Relaxed structures: P-3m1 SrMg2Bi2(0001) on Fm-3m PbTe(111)

2 cells of SrMg2Bi2(0001) on 2 of PbTe(111), with [11-20] along [10-1]; the film is strained by −4.0% and −4.0% in the plane and +2.9% along its normal. The learned potential PET-MAD placed the film on the substrate, for up to three pairs of terminations. DFT then relaxed up to 6 Å on each side of the interface, with the rest of the substrate held and the rest of the film rigid, and the same atoms of each slab alone.

The interface (12 Bi, 12 Mg, 12 Pb, 6 Sr and 12 Te atoms), relaxed in r2SCAN+rVV10:
54
Lattice="4.6017 0 0 0 7.9703 0 0 0 60.48" pbc="T T F"
Pb 0.011 0.081 7.428
Te 4.596 2.635 8.913
Te 2.307 6.653 8.897
Pb 2.301 1.402 10.666
Pb 0.008 5.352 10.994
Te 0 0 12.725
Te 2.301 3.985 12.725
Pb 0 2.657 14.604
Pb 2.301 6.642 14.604
Te 2.301 1.328 16.482
Te 0 5.314 16.482
Pb 0 0 18.361
Pb 2.301 3.985 18.361
Te 0 2.657 20.24
Te 2.301 6.642 20.24
Pb 2.301 1.328 22.118
Pb 0 5.314 22.118
Te 0 0.023 23.982
Te 2.301 3.98 23.976
Pb 2.301 6.611 25.765
Pb 0 2.629 25.975
Te 2.301 1.237 27.688
Te 0 5.437 27.722
Pb 2.301 3.867 29.308
Mg 2.301 1.01 30.525
Mg 0 5.558 30.646
Bi 0 2.633 31.497
Bi 2.301 6.556 31.856
Sr 2.301 3.895 33.805
Sr 0 7.957 33.821
Bi 2.301 1.278 35.88
Bi 0 5.264 35.88
Mg 0 2.608 36.915
Mg 2.301 6.593 36.915
Mg 2.304 1.275 38.859
Mg 0.003 5.26 38.859
Bi 0.001 2.605 39.893
Bi 2.302 6.59 39.893
Sr 2.301 3.933 41.971
Sr 0 7.918 41.971
Bi 2.301 1.278 44.047
Bi 0 5.264 44.047
Mg 0 2.608 45.083
Mg 2.301 6.593 45.083
Mg 2.304 1.275 47.026
Mg 0.003 5.26 47.026
Bi 0.001 2.605 48.06
Bi 2.302 6.59 48.06
Sr 2.303 3.932 50.151
Sr 0.002 7.917 50.151
Bi 2.299 1.276 52.331
Bi 4.599 5.261 52.331
Mg 4.598 2.606 53.074
Mg 2.297 6.591 53.074

The strained slab of P-3m1 SrMg2Bi2(0001) alone (12 Bi, 12 Mg and 6 Sr atoms), relaxed in r2SCAN+rVV10:
30
Lattice="4.6017 0 0 0 7.9703 0 0 0 35.84" pbc="T T F"
Mg 2.293 1.277 6.815
Mg 4.595 5.26 6.813
Bi 4.598 2.605 7.57
Bi 2.295 6.59 7.559
Sr 2.299 3.933 9.747
Sr 4.599 7.913 9.744
Bi 2.298 1.273 11.833
Bi 4.599 5.258 11.833
Mg 4.599 2.603 12.869
Mg 2.298 6.588 12.869
Mg 2.301 1.27 14.812
Mg 0 5.255 14.812
Bi 4.6 2.6 15.846
Bi 2.3 6.585 15.846
Sr 2.299 3.928 17.924
Sr 4.599 7.913 17.924
Bi 2.298 1.273 20
Bi 4.599 5.258 20
Mg 4.599 2.603 21.036
Mg 2.298 6.588 21.036
Mg 2.301 1.27 22.979
Mg 0 5.255 22.979
Bi 4.6 2.6 24.013
Bi 2.3 6.585 24.013
Sr 2.301 3.927 26.105
Sr 0 7.912 26.105
Bi 2.296 1.27 28.285
Bi 4.597 5.255 28.285
Mg 4.595 2.601 29.027
Mg 2.294 6.586 29.027
